Relaxed structures: I4/mmm NbPd3(101) on Fm-3m LaSb(100)

7 cells of NbPd3(101) on 6 of LaSb(100), with [10-1] along [011]; the film is strained by +4.0% and +1.7% in the plane and −2.2% along its normal. The learned potential PET-MAD placed the film on the substrate, for up to three pairs of terminations. DFT then relaxed up to 6 Å on each side of the interface, with the rest of the substrate held and the rest of the film rigid, and the same atoms of each slab alone.

The interface (24 La, 28 Nb, 84 Pd and 24 Sb atoms), relaxed in r2SCAN+rVV10:
160
Lattice="-9.2471 0 0 -4.6235 -13.8706 0 0 0 38.4" pbc="T T F"
Sb -9.251 -13.856 7.004
Sb -4.627 -13.856 7.004
Sb -9.251 -9.233 7.004
Sb -4.627 -9.233 7.004
Sb -9.251 -4.609 7.004
Sb -4.627 -4.609 7.004
La -11.559 -11.541 7.165
La -6.935 -11.541 7.165
La -6.935 -6.918 7.165
La -2.312 -6.918 7.165
La -6.935 -2.294 7.165
La -2.312 -2.294 7.165
La -9.242 -13.858 10.293
La -4.619 -13.858 10.293
Sb -11.563 -11.548 10.323
Sb -6.94 -11.548 10.323
La -9.242 -9.234 10.293
La -4.619 -9.234 10.293
Sb -6.94 -6.924 10.323
Sb -2.316 -6.924 10.323
La -9.242 -4.611 10.293
La -4.619 -4.611 10.293
Sb -6.94 -2.301 10.323
Sb -2.316 -2.301 10.323
Sb -13.86 -13.865 13.48
La -11.534 -11.535 13.548
Sb -4.609 -9.238 13.544
La -6.912 -6.941 13.549
Sb -9.237 -4.612 13.483
La -6.902 -2.305 13.541
Sb -9.221 -13.863 13.593
La -6.923 -11.551 13.569
Sb -9.231 -9.24 13.55
La -11.546 -6.927 13.567
Sb -4.597 -4.615 13.591
La -2.3 -2.303 13.564
La -13.752 -13.801 16.611
La -9.138 -4.7 16.618
Sb -11.688 -11.432 16.789
La -9.203 -9.447 16.784
La -4.579 -9.045 16.771
Sb -7.061 -7.059 16.795
Sb -7.071 -2.317 16.789
Sb -6.917 -11.701 16.913
Sb -2.311 -6.79 16.898
La -4.645 -4.506 16.868
La -4.652 -0.093 16.872
Sb -2.208 -2.302 16.996
Pd -1.498 -4.257 18.833
Pd -1.518 -0.31 18.822
Pd -10.469 -12.234 18.948
Pd -5.965 -10.23 18.91
Pd -10.581 -8.217 18.91
Pd -5.85 -6.21 18.943
Pd -5.749 -2.284 19.011
Nb -7.759 -12.114 19.735
Nb -12.287 -10.3 19.691
Nb -7.669 -8.143 19.686
Nb -3.131 -6.333 19.731
Nb -7.603 -4.216 19.775
Nb -3.136 -2.291 19.78
Nb -7.602 -0.349 19.785
Pd -4.938 -12.261 20.429
Pd -9.536 -10.158 20.447
Pd -4.913 -8.287 20.442
Pd -9.558 -6.184 20.43
Pd -9.569 -2.282 20.431
Pd -4.878 -4.303 20.524
Pd -4.877 -0.275 20.53
Pd -11.481 -12.198 21.413
Pd -6.852 -10.187 21.415
Pd -11.474 -8.262 21.414
Pd -6.858 -6.252 21.41
Pd -2.204 -4.291 21.416
Pd -6.838 -2.292 21.442
Pd -2.202 -0.291 21.413
Pd -8.724 -12.16 22.228
Pd -4.117 -10.242 22.188
Pd -8.74 -8.204 22.189
Pd -4.102 -6.287 22.224
Pd -8.736 -4.253 22.2
Pd -4.086 -2.289 22.247
Pd -8.735 -0.321 22.203
Nb -6.002 -12.196 23.088
Nb -10.632 -10.198 23.098
Nb -6.008 -8.248 23.096
Nb -10.627 -6.25 23.087
Nb -6.006 -4.288 23.109
Nb -1.379 -2.288 23.088
Nb -6.006 -0.291 23.111
Pd -12.553 -12.203 23.936
Pd -7.929 -10.197 23.934
Pd -3.305 -8.253 23.934
Pd -7.929 -6.246 23.935
Pd -3.299 -4.284 23.934
Pd -7.932 -2.291 23.948
Pd -3.298 -0.296 23.933
Pd -9.808 -12.2 24.768
Pd -5.184 -10.218 24.768
Pd -9.808 -8.237 24.768
Pd -5.184 -6.255 24.768
Pd -9.808 -4.274 24.768
Pd -5.184 -2.292 24.768
Pd -0.56 -0.311 24.768
Pd -7.051 -12.2 25.615
Pd -11.674 -10.218 25.615
Pd -7.051 -8.236 25.615
Pd -2.427 -6.255 25.615
Pd -7.051 -4.273 25.615
Pd -2.427 -2.292 25.615
Pd -7.051 -0.31 25.615
Nb -4.297 -12.197 26.48
Nb -8.921 -10.216 26.48
Nb -4.298 -8.235 26.48
Nb -8.921 -6.253 26.48
Nb -4.297 -4.271 26.48
Nb -8.921 -2.29 26.48
Nb -4.297 -0.308 26.48
Pd -10.852 -12.198 27.344
Pd -6.229 -10.217 27.344
Pd -10.852 -8.235 27.344
Pd -6.229 -6.254 27.344
Pd -1.605 -4.272 27.344
Pd -6.229 -2.291 27.344
Pd -1.605 -0.309 27.344
Pd -8.092 -12.198 28.153
Pd -3.468 -10.217 28.153
Pd -8.092 -8.235 28.153
Pd -3.468 -6.254 28.153
Pd -8.092 -4.272 28.153
Pd -3.468 -2.291 28.153
Pd -8.092 -0.309 28.153
Pd -5.321 -12.198 28.977
Pd -9.944 -10.216 28.977
Pd -5.321 -8.235 28.977
Pd -9.944 -6.253 28.977
Pd -5.321 -4.271 28.977
Pd -9.944 -2.29 28.977
Pd -5.321 -0.308 28.977
Nb -11.87 -12.196 29.919
Nb -7.246 -10.215 29.919
Nb -11.87 -8.233 29.919
Nb -7.246 -6.252 29.919
Nb -2.623 -4.27 29.919
Nb -7.246 -2.289 29.919
Nb -2.623 -0.307 29.919
Pd -9.11 -12.199 30.675
Pd -4.487 -10.217 30.675
Pd -9.11 -8.236 30.675
Pd -4.487 -6.254 30.675
Pd -9.11 -4.273 30.675
Pd -4.487 -2.291 30.675
Pd -9.11 -0.309 30.675
Pd -6.432 -12.199 31.475
Pd -11.056 -10.217 31.475
Pd -6.432 -8.236 31.475
Pd -11.056 -6.254 31.475
Pd -6.432 -4.273 31.475
Pd -1.809 -2.291 31.475
Pd -6.432 -0.31 31.475

The strained slab of I4/mmm NbPd3(101) alone (28 Nb and 84 Pd atoms), relaxed in r2SCAN+rVV10:
112
Lattice="-9.2471 0 0 -4.6235 -13.8706 0 0 0 25.92" pbc="T T F"
Pd -10.617 -12.19 6.68
Pd -5.994 -10.208 6.68
Pd -10.618 -8.226 6.68
Pd -5.991 -6.245 6.68
Pd -10.618 -4.264 6.68
Pd -5.993 -2.282 6.68
Pd -1.37 -0.3 6.68
Nb -7.691 -12.194 7.59
Nb -12.314 -10.213 7.59
Nb -7.691 -8.231 7.59
Nb -3.068 -6.249 7.59
Nb -7.691 -4.268 7.59
Nb -3.068 -2.287 7.59
Nb -7.691 -0.305 7.59
Pd -4.887 -12.19 8.207
Pd -9.511 -10.208 8.207
Pd -4.887 -8.227 8.208
Pd -9.511 -6.245 8.207
Pd -4.887 -4.263 8.208
Pd -9.511 -2.282 8.207
Pd -4.887 -0.3 8.207
Pd -11.441 -12.194 9.2
Pd -6.818 -10.213 9.2
Pd -11.441 -8.231 9.2
Pd -6.818 -6.249 9.199
Pd -2.194 -4.268 9.2
Pd -6.818 -2.286 9.2
Pd -2.194 -0.305 9.2
Pd -8.726 -12.19 9.998
Pd -4.103 -10.208 9.998
Pd -8.726 -8.227 9.998
Pd -4.103 -6.245 9.997
Pd -8.726 -4.264 9.997
Pd -4.103 -2.282 9.998
Pd -8.726 -0.301 9.997
Nb -5.998 -12.192 10.88
Nb -10.621 -10.211 10.88
Nb -5.998 -8.23 10.88
Nb -10.621 -6.248 10.88
Nb -5.998 -4.266 10.88
Nb -1.374 -2.285 10.88
Nb -5.998 -0.303 10.88
Pd -12.543 -12.193 11.724
Pd -7.919 -10.211 11.724
Pd -3.296 -8.23 11.724
Pd -7.919 -6.248 11.724
Pd -3.296 -4.267 11.724
Pd -7.919 -2.285 11.724
Pd -3.296 -0.304 11.724
Pd -9.798 -12.196 12.554
Pd -5.175 -10.215 12.554
Pd -9.798 -8.233 12.554
Pd -5.175 -6.252 12.554
Pd -9.798 -4.27 12.554
Pd -5.175 -2.289 12.554
Pd -0.551 -0.307 12.554
Pd -7.041 -12.196 13.401
Pd -11.665 -10.214 13.401
Pd -7.041 -8.233 13.401
Pd -2.418 -6.251 13.401
Pd -7.041 -4.27 13.401
Pd -2.418 -2.288 13.401
Pd -7.041 -0.307 13.401
Nb -4.288 -12.194 14.266
Nb -8.912 -10.213 14.266
Nb -4.288 -8.231 14.266
Nb -8.912 -6.249 14.266
Nb -4.288 -4.268 14.266
Nb -8.912 -2.286 14.266
Nb -4.288 -0.305 14.266
Pd -10.843 -12.195 15.13
Pd -6.219 -10.213 15.13
Pd -10.843 -8.232 15.13
Pd -6.219 -6.25 15.13
Pd -1.596 -4.269 15.13
Pd -6.219 -2.287 15.13
Pd -1.596 -0.306 15.13
Pd -8.082 -12.195 15.939
Pd -3.459 -10.213 15.939
Pd -8.082 -8.232 15.939
Pd -3.459 -6.25 15.939
Pd -8.082 -4.269 15.939
Pd -3.459 -2.287 15.939
Pd -8.082 -0.306 15.939
Pd -5.311 -12.194 16.764
Pd -9.935 -10.213 16.764
Pd -5.311 -8.231 16.764
Pd -9.935 -6.249 16.764
Pd -5.311 -4.268 16.764
Pd -9.935 -2.287 16.764
Pd -5.311 -0.305 16.764
Nb -11.86 -12.193 17.705
Nb -7.237 -10.211 17.705
Nb -11.86 -8.23 17.705
Nb -7.237 -6.248 17.705
Nb -2.613 -4.267 17.705
Nb -7.237 -2.285 17.705
Nb -2.613 -0.304 17.705
Pd -9.101 -12.195 18.462
Pd -4.477 -10.214 18.462
Pd -9.101 -8.232 18.462
Pd -4.477 -6.251 18.462
Pd -9.101 -4.269 18.462
Pd -4.477 -2.288 18.462
Pd -9.101 -0.306 18.462
Pd -6.423 -12.195 19.262
Pd -11.047 -10.214 19.262
Pd -6.423 -8.232 19.262
Pd -11.047 -6.251 19.262
Pd -6.423 -4.269 19.262
Pd -1.8 -2.288 19.262
Pd -6.423 -0.306 19.262

The interface (24 La, 28 Nb, 84 Pd and 24 Sb atoms), relaxed in r2SCAN+rVV10:
160
Lattice="-9.2471 0 0 -4.6235 -13.8706 0 0 0 38.4" pbc="T T F"
Sb -9.251 -13.856 6.915
Sb -4.627 -13.856 6.915
Sb -9.251 -9.233 6.915
Sb -4.627 -9.233 6.915
Sb -9.251 -4.609 6.915
Sb -4.627 -4.609 6.915
La -11.559 -11.541 7.076
La -6.935 -11.541 7.076
La -6.935 -6.918 7.076
La -2.312 -6.918 7.076
La -6.935 -2.294 7.076
La -2.312 -2.294 7.076
La -9.242 -13.858 10.204
La -4.619 -13.858 10.204
Sb -11.563 -11.548 10.234
Sb -6.94 -11.548 10.234
La -9.242 -9.234 10.204
La -4.619 -9.234 10.204
Sb -6.94 -6.924 10.234
Sb -2.316 -6.924 10.234
La -9.242 -4.611 10.204
La -4.619 -4.611 10.204
Sb -6.94 -2.301 10.234
Sb -2.316 -2.301 10.234
La -11.545 -11.551 13.372
Sb -4.645 -9.24 13.449
La -11.544 -6.93 13.368
La -2.306 -2.289 13.447
Sb -13.86 -13.854 13.485
Sb -9.238 -13.862 13.523
La -6.952 -11.552 13.516
Sb -9.223 -9.239 13.543
La -6.953 -6.928 13.514
Sb -9.238 -4.622 13.526
Sb -4.617 -4.628 13.473
La -6.932 -2.325 13.465
Sb -11.564 -11.53 16.473
Sb -2.33 -6.964 16.466
La -4.583 -9.25 16.657
La -4.487 -4.6 16.719
Sb -6.889 -2.497 16.711
Sb -2.264 -2.155 16.652
La -9.105 -0.028 16.74
La -9.294 -13.813 16.848
La -9.353 -9.233 16.891
La -9.313 -4.689 16.863
Sb -6.976 -11.456 17.077
Sb -6.97 -7.01 17.095
Nb -6.752 -5.011 19.136
Nb -6.741 -13.363 19.176
Nb -11.631 -11.287 19.169
Nb -6.67 -9.206 19.208
Nb -2.393 -7.129 19.165
Nb -2.19 -3.08 19.238
Nb -6.77 -1.422 19.253
Pd -8.597 -11.236 19.589
Pd -8.596 -7.165 19.579
Pd -13.241 -13.306 19.745
Pd -4.008 -9.208 19.734
Pd -3.991 -5.084 19.729
Pd -8.667 -3.219 19.781
Pd -4.044 -1.281 19.802
Pd -10.451 -9.2 20.345
Pd -5.819 -11.294 20.496
Pd -5.815 -7.096 20.459
Pd -10.47 -5.23 20.51
Pd -10.473 -13.156 20.551
Pd -5.814 -3.223 20.811
Pd -1.191 -1.303 20.807
Pd -7.849 -13.13 21.517
Pd -7.891 -9.193 21.459
Pd -7.851 -5.257 21.497
Pd -12.488 -11.18 21.563
Pd -3.247 -7.212 21.557
Pd -3.176 -3.248 21.602
Pd -7.801 -1.279 21.599
Nb -9.713 -11.133 22.29
Nb -9.713 -7.252 22.276
Nb -5.09 -13.113 22.412
Nb -5.125 -9.19 22.351
Nb -5.095 -5.288 22.399
Nb -9.703 -3.34 22.41
Nb -5.079 -1.196 22.425
Pd -11.584 -9.194 23.149
Pd -11.605 -13.14 23.201
Pd -6.986 -11.148 23.165
Pd -6.983 -7.241 23.155
Pd -2.35 -5.258 23.192
Pd -7.036 -3.282 23.252
Pd -2.41 -1.247 23.253
Pd -8.884 -9.192 24.037
Pd -8.871 -13.101 24.059
Pd -4.263 -11.151 24.085
Pd -4.263 -7.241 24.086
Pd -8.871 -5.295 24.053
Pd -4.278 -3.266 24.072
Pd -8.9 -1.269 24.072
Pd -6.145 -13.162 24.892
Pd -10.769 -11.181 24.892
Pd -6.145 -9.199 24.892
Pd -10.769 -7.218 24.892
Pd -6.145 -5.236 24.892
Pd -1.522 -3.255 24.892
Pd -6.145 -1.273 24.892
Nb -12.639 -13.16 25.757
Nb -8.016 -11.179 25.757
Nb -3.392 -9.197 25.757
Nb -8.016 -7.216 25.757
Nb -3.392 -5.234 25.757
Nb -8.016 -3.253 25.757
Nb -3.392 -1.271 25.757
Pd -9.888 -13.163 26.623
Pd -5.265 -11.181 26.623
Pd -9.888 -9.2 26.623
Pd -5.265 -7.218 26.623
Pd -9.888 -5.237 26.623
Pd -5.265 -3.255 26.623
Pd -0.641 -1.274 26.623
Pd -7.163 -13.162 27.444
Pd -11.786 -11.18 27.444
Pd -7.163 -9.198 27.444
Pd -2.539 -7.217 27.444
Pd -7.163 -5.236 27.444
Pd -2.539 -3.254 27.444
Pd -7.163 -1.272 27.444
Pd -4.398 -13.162 28.265
Pd -9.021 -11.18 28.265
Pd -4.398 -9.198 28.265
Pd -9.021 -7.217 28.265
Pd -4.398 -5.235 28.265
Pd -9.021 -3.254 28.265
Pd -4.398 -1.272 28.265
Nb -10.93 -13.161 29.243
Nb -6.307 -11.179 29.243
Nb -10.93 -9.198 29.243
Nb -6.307 -7.216 29.243
Nb -10.93 -5.235 29.243
Nb -6.307 -3.253 29.243
Nb -1.683 -1.272 29.243
Pd -8.235 -13.161 29.971
Pd -12.858 -11.18 29.971
Pd -8.235 -9.198 29.971
Pd -3.611 -7.217 29.971
Pd -8.235 -5.235 29.971
Pd -3.611 -3.254 29.971
Pd -8.235 -1.272 29.971
Pd -5.482 -13.16 30.82
Pd -10.105 -11.178 30.82
Pd -5.482 -9.197 30.82
Pd -10.105 -7.215 30.82
Pd -5.482 -5.234 30.82
Pd -10.105 -3.252 30.82
Pd -5.482 -1.271 30.82
Pd -11.948 -13.161 31.539
Pd -7.325 -11.179 31.539
Pd -11.948 -9.198 31.539
Pd -7.325 -7.216 31.539
Pd -2.701 -5.235 31.539
Pd -7.325 -3.253 31.539
Pd -2.701 -1.272 31.539

The strained slab of I4/mmm NbPd3(101) alone (28 Nb and 84 Pd atoms), relaxed in r2SCAN+rVV10:
112
Lattice="-9.2471 0 0 -4.6235 -13.8706 0 0 0 25.6" pbc="T T F"
Nb -6.849 -13.162 6.651
Nb -11.472 -11.18 6.651
Nb -6.849 -9.199 6.651
Nb -11.473 -7.218 6.651
Nb -6.849 -5.236 6.651
Nb -2.225 -3.254 6.651
Nb -6.849 -1.273 6.651
Pd -13.251 -13.16 7.136
Pd -8.628 -11.179 7.136
Pd -4.004 -9.197 7.136
Pd -8.628 -7.215 7.136
Pd -4.004 -5.234 7.136
Pd -8.628 -3.252 7.136
Pd -4.004 -1.271 7.136
Pd -10.483 -13.16 8.013
Pd -5.859 -11.179 8.012
Pd -10.483 -9.197 8.013
Pd -5.859 -7.215 8.012
Pd -10.483 -5.234 8.012
Pd -5.86 -3.252 8.013
Pd -1.236 -1.271 8.013
Pd -7.85 -13.158 8.945
Pd -12.474 -11.176 8.945
Pd -7.85 -9.195 8.945
Pd -3.227 -7.213 8.945
Pd -7.85 -5.232 8.945
Pd -3.227 -3.25 8.945
Pd -7.85 -1.269 8.945
Nb -5.104 -13.16 9.787
Nb -9.727 -11.178 9.787
Nb -5.104 -9.197 9.787
Nb -9.727 -7.215 9.787
Nb -5.104 -5.234 9.787
Nb -9.727 -3.252 9.787
Nb -5.104 -1.27 9.787
Pd -11.637 -13.159 10.616
Pd -7.013 -11.178 10.615
Pd -11.637 -9.196 10.616
Pd -7.013 -7.215 10.616
Pd -2.39 -5.233 10.616
Pd -7.013 -3.252 10.616
Pd -2.39 -1.27 10.616
Pd -8.899 -13.161 11.477
Pd -4.276 -11.18 11.477
Pd -8.899 -9.198 11.477
Pd -4.276 -7.217 11.477
Pd -8.899 -5.235 11.477
Pd -4.276 -3.254 11.477
Pd -8.899 -1.272 11.477
Pd -6.164 -13.161 12.304
Pd -10.787 -11.18 12.304
Pd -6.164 -9.198 12.304
Pd -10.787 -7.217 12.304
Pd -6.164 -5.235 12.304
Pd -1.54 -3.254 12.304
Pd -6.164 -1.272 12.304
Nb -12.658 -13.159 13.169
Nb -8.034 -11.178 13.169
Nb -3.411 -9.196 13.169
Nb -8.034 -7.215 13.169
Nb -3.411 -5.233 13.169
Nb -8.034 -3.252 13.169
Nb -3.411 -1.27 13.169
Pd -9.907 -13.162 14.035
Pd -5.283 -11.181 14.035
Pd -9.907 -9.199 14.035
Pd -5.283 -7.218 14.035
Pd -9.907 -5.236 14.035
Pd -5.283 -3.254 14.035
Pd -0.66 -1.273 14.035
Pd -7.181 -13.161 14.856
Pd -11.805 -11.179 14.856
Pd -7.181 -9.198 14.856
Pd -2.558 -7.216 14.856
Pd -7.181 -5.235 14.856
Pd -2.558 -3.253 14.856
Pd -7.181 -1.272 14.856
Pd -4.416 -13.161 15.677
Pd -9.04 -11.179 15.677
Pd -4.416 -9.198 15.677
Pd -9.04 -7.216 15.677
Pd -4.416 -5.235 15.677
Pd -9.04 -3.253 15.677
Pd -4.416 -1.272 15.677
Nb -10.949 -13.16 16.655
Nb -6.325 -11.179 16.655
Nb -10.949 -9.197 16.655
Nb -6.325 -7.216 16.655
Nb -10.949 -5.234 16.655
Nb -6.325 -3.253 16.655
Nb -1.702 -1.271 16.655
Pd -8.253 -13.161 17.382
Pd -12.877 -11.179 17.382
Pd -8.253 -9.198 17.382
Pd -3.63 -7.216 17.382
Pd -8.253 -5.234 17.382
Pd -3.63 -3.253 17.382
Pd -8.253 -1.272 17.382
Pd -5.5 -13.159 18.232
Pd -10.124 -11.177 18.232
Pd -5.5 -9.196 18.232
Pd -10.124 -7.214 18.232
Pd -5.5 -5.233 18.232
Pd -10.124 -3.251 18.232
Pd -5.5 -1.27 18.232
Pd -11.967 -13.16 18.951
Pd -7.343 -11.179 18.951
Pd -11.967 -9.197 18.951
Pd -7.343 -7.216 18.951
Pd -2.72 -5.234 18.951
Pd -7.343 -3.252 18.951
Pd -2.72 -1.271 18.951

The interface (24 La, 28 Nb, 84 Pd and 24 Sb atoms), relaxed in r2SCAN+rVV10:
160
Lattice="-9.2471 0 0 -4.6235 -13.8706 0 0 0 38.4" pbc="T T F"
Sb -9.251 -13.856 6.963
Sb -4.627 -13.856 6.963
Sb -9.251 -9.233 6.963
Sb -4.627 -9.233 6.963
Sb -9.251 -4.609 6.963
Sb -4.627 -4.609 6.963
La -11.559 -11.541 7.124
La -6.935 -11.541 7.124
La -6.935 -6.918 7.124
La -2.312 -6.918 7.124
La -6.935 -2.294 7.124
La -2.312 -2.294 7.124
La -9.242 -13.858 10.252
La -4.619 -13.858 10.252
Sb -11.563 -11.548 10.281
Sb -6.94 -11.548 10.281
La -9.242 -9.234 10.252
La -4.619 -9.234 10.252
Sb -6.94 -6.924 10.281
Sb -2.316 -6.924 10.281
La -9.242 -4.611 10.252
La -4.619 -4.611 10.252
Sb -6.94 -2.301 10.281
Sb -2.316 -2.301 10.281
La -11.531 -11.551 13.394
La -6.909 -2.301 13.393
Sb -9.204 -13.861 13.533
Sb -4.633 -13.862 13.513
Sb -4.606 -9.238 13.54
Sb -9.229 -4.615 13.541
La -6.923 -11.556 13.597
Sb -9.227 -9.235 13.561
La -6.917 -6.951 13.553
La -11.542 -6.901 13.556
Sb -4.603 -4.618 13.563
La -2.299 -2.298 13.598
Sb -11.536 -11.552 16.411
Sb -6.913 -2.308 16.409
La -13.694 -13.865 16.809
La -4.419 -9.194 16.846
Sb -6.938 -7.237 16.812
Sb -2.315 -6.62 16.827
La -9.04 -4.668 16.847
La -9.338 -13.866 16.883
La -9.309 -9.373 16.91
La -4.69 -4.487 16.915
Sb -6.908 -11.686 17.047
Sb -2.283 -2.18 17.05
Pd -6.701 -9.669 18.775
Pd -2.079 -4.201 18.774
Pd -2.105 0.001 18.759
Pd -11.386 -11.897 18.919
Pd -11.334 -8.124 18.925
Pd -6.708 -5.759 18.929
Pd -6.764 -1.977 18.919
Pd -8.663 -11.845 19.511
Pd -4.041 -2.027 19.509
Pd -8.636 -7.845 19.587
Pd -4.011 -6.027 19.588
Pd -4.06 -9.916 19.687
Pd -8.68 -3.957 19.687
Pd -8.695 0 19.698
Nb -5.958 -11.839 20.327
Nb -1.336 -2.031 20.326
Nb -5.932 -0.004 20.429
Nb -10.522 -10.013 20.498
Nb -5.898 -7.849 20.456
Nb -10.524 -6.024 20.456
Nb -5.896 -3.864 20.497
Pd -7.794 -9.9 21.305
Pd -3.171 -3.971 21.305
Pd -3.17 -0.001 21.284
Pd -12.455 -11.897 21.37
Pd -3.186 -7.942 21.386
Pd -7.812 -5.93 21.387
Pd -7.834 -1.973 21.369
Pd -9.589 -11.917 22.153
Pd -5.046 -9.899 22.192
Pd -9.618 -7.951 22.165
Pd -4.995 -5.924 22.164
Pd -9.672 -3.976 22.189
Pd -4.965 -1.957 22.153
Pd -0.441 0 22.184
Pd -6.892 -11.886 22.965
Pd -11.529 -9.929 23.009
Pd -6.896 -7.922 22.992
Pd -2.274 -5.95 22.992
Pd -6.905 -3.942 23.008
Pd -2.268 -1.985 22.965
Pd -6.91 -0.001 22.997
Nb -8.816 -9.907 23.833
Nb -4.192 -3.964 23.832
Nb -4.18 -0.001 23.831
Nb -4.208 -11.905 23.857
Nb -4.208 -7.937 23.856
Nb -8.832 -5.932 23.856
Nb -8.832 -1.965 23.857
Pd -10.727 -11.89 24.713
Pd -6.103 -9.909 24.713
Pd -10.727 -7.927 24.713
Pd -6.103 -5.946 24.713
Pd -1.479 -3.964 24.713
Pd -6.103 -1.983 24.713
Pd -1.48 -0.001 24.713
Pd -7.966 -11.89 25.562
Pd -3.342 -9.908 25.562
Pd -7.966 -7.927 25.562
Pd -3.342 -5.945 25.562
Pd -7.966 -3.964 25.562
Pd -3.342 -1.982 25.562
Pd -7.966 -0.001 25.562
Pd -5.209 -11.89 26.409
Pd -9.832 -9.908 26.409
Pd -5.209 -7.927 26.409
Pd -9.832 -5.945 26.409
Pd -5.209 -3.963 26.409
Pd -9.833 -1.982 26.409
Pd -5.209 0 26.409
Nb -11.76 -11.89 27.223
Nb -7.137 -9.909 27.223
Nb -11.76 -7.927 27.223
Nb -7.137 -5.946 27.223
Nb -2.513 -3.964 27.223
Nb -7.137 -1.982 27.223
Nb -2.513 -0.001 27.223
Pd -9.003 -11.89 28.126
Pd -4.379 -9.908 28.126
Pd -9.003 -7.927 28.126
Pd -4.379 -5.945 28.126
Pd -9.003 -3.964 28.126
Pd -4.379 -1.982 28.126
Pd -9.003 -0.001 28.126
Pd -6.271 -11.889 28.931
Pd -10.895 -9.908 28.931
Pd -6.271 -7.926 28.931
Pd -10.895 -5.945 28.931
Pd -6.271 -3.963 28.931
Pd -1.647 -1.982 28.931
Pd -6.271 0 28.931
Pd -12.838 -11.891 29.925
Pd -8.214 -9.909 29.925
Pd -3.591 -7.928 29.925
Pd -8.214 -5.946 29.925
Pd -3.591 -3.965 29.925
Pd -8.214 -1.983 29.925
Pd -3.591 -0.002 29.925
Nb -10.105 -11.889 30.519
Nb -5.482 -9.908 30.519
Nb -10.105 -7.926 30.519
Nb -5.482 -5.945 30.519
Nb -10.105 -3.963 30.519
Nb -5.482 -1.982 30.519
Nb -0.858 0 30.519
Pd -7.087 -11.893 31.463
Pd -11.711 -9.912 31.463
Pd -7.087 -7.93 31.463
Pd -2.464 -5.949 31.463
Pd -7.087 -3.967 31.463
Pd -2.464 -1.986 31.463
Pd -7.087 -0.004 31.463

The strained slab of I4/mmm NbPd3(101) alone (28 Nb and 84 Pd atoms), relaxed in r2SCAN+rVV10:
112
Lattice="-9.2471 0 0 -4.6235 -13.8706 0 0 0 25.6" pbc="T T F"
Pd -11.287 -11.892 6.505
Pd -6.664 -9.909 6.505
Pd -11.288 -7.928 6.505
Pd -6.664 -5.947 6.505
Pd -2.04 -3.965 6.506
Pd -6.664 -1.982 6.505
Pd -2.041 -0.002 6.505
Pd -8.634 -11.895 7.291
Pd -4.011 -9.914 7.291
Pd -8.635 -7.932 7.291
Pd -4.011 -5.95 7.291
Pd -8.633 -3.969 7.291
Pd -4.011 -1.988 7.291
Pd -8.635 -0.006 7.291
Nb -5.885 -11.893 8.066
Nb -10.509 -9.911 8.066
Nb -5.885 -7.93 8.066
Nb -10.508 -5.949 8.066
Nb -5.884 -3.967 8.066
Nb -1.261 -1.985 8.066
Nb -5.885 -0.004 8.066
Pd -12.419 -11.89 8.989
Pd -7.796 -9.909 8.989
Pd -3.172 -7.927 8.989
Pd -7.796 -5.946 8.989
Pd -3.172 -3.964 8.989
Pd -7.796 -1.982 8.989
Pd -3.172 -0.001 8.989
Pd -9.633 -11.889 9.816
Pd -5.01 -9.908 9.816
Pd -9.633 -7.926 9.816
Pd -5.01 -5.945 9.816
Pd -9.633 -3.963 9.815
Pd -5.01 -1.982 9.816
Pd -0.386 0 9.816
Pd -6.883 -11.889 10.619
Pd -11.507 -9.908 10.619
Pd -6.883 -7.926 10.619
Pd -2.26 -5.945 10.619
Pd -6.883 -3.963 10.619
Pd -2.26 -1.982 10.619
Pd -6.883 0 10.619
Nb -8.809 -13.869 11.49
Nb -4.185 -11.888 11.49
Nb -8.808 -9.906 11.49
Nb -4.185 -7.925 11.49
Nb -8.808 -5.943 11.49
Nb -4.185 -3.962 11.49
Nb -8.808 -1.98 11.49
Pd -10.723 -11.891 12.348
Pd -6.099 -9.909 12.348
Pd -10.723 -7.928 12.348
Pd -6.099 -5.946 12.348
Pd -1.476 -3.965 12.348
Pd -6.099 -1.983 12.348
Pd -1.476 -0.002 12.348
Pd -7.962 -11.891 13.197
Pd -3.339 -9.909 13.197
Pd -7.962 -7.928 13.197
Pd -3.339 -5.946 13.197
Pd -7.962 -3.965 13.197
Pd -3.339 -1.983 13.197
Pd -7.962 -0.001 13.197
Pd -5.205 -11.89 14.044
Pd -9.829 -9.909 14.044
Pd -5.205 -7.927 14.044
Pd -9.829 -5.946 14.044
Pd -5.205 -3.964 14.044
Pd -9.829 -1.983 14.044
Pd -5.205 -0.001 14.044
Nb -11.757 -11.891 14.857
Nb -7.133 -9.909 14.857
Nb -11.757 -7.928 14.857
Nb -7.133 -5.946 14.857
Nb -2.51 -3.965 14.857
Nb -7.133 -1.983 14.857
Nb -2.51 -0.002 14.857
Pd -8.999 -11.891 15.761
Pd -4.376 -9.909 15.761
Pd -8.999 -7.928 15.761
Pd -4.376 -5.946 15.761
Pd -8.999 -3.965 15.761
Pd -4.376 -1.983 15.761
Pd -8.999 -0.001 15.761
Pd -6.268 -11.89 16.566
Pd -10.891 -9.909 16.566
Pd -6.268 -7.927 16.566
Pd -10.891 -5.946 16.566
Pd -6.268 -3.964 16.566
Pd -1.644 -1.983 16.566
Pd -6.268 -0.001 16.566
Pd -12.834 -11.892 17.56
Pd -8.211 -9.91 17.56
Pd -3.587 -7.929 17.56
Pd -8.211 -5.947 17.56
Pd -3.587 -3.966 17.56
Pd -8.211 -1.984 17.56
Pd -3.587 -0.003 17.56
Nb -10.102 -11.89 18.154
Nb -5.478 -9.909 18.154
Nb -10.102 -7.927 18.154
Nb -5.478 -5.946 18.154
Nb -10.102 -3.964 18.154
Nb -5.478 -1.982 18.154
Nb -0.855 -0.001 18.154
Pd -7.083 -11.894 19.098
Pd -11.707 -9.913 19.098
Pd -7.083 -7.931 19.098
Pd -2.46 -5.949 19.098
Pd -7.083 -3.968 19.098
Pd -2.46 -1.986 19.098
Pd -7.083 -0.005 19.098
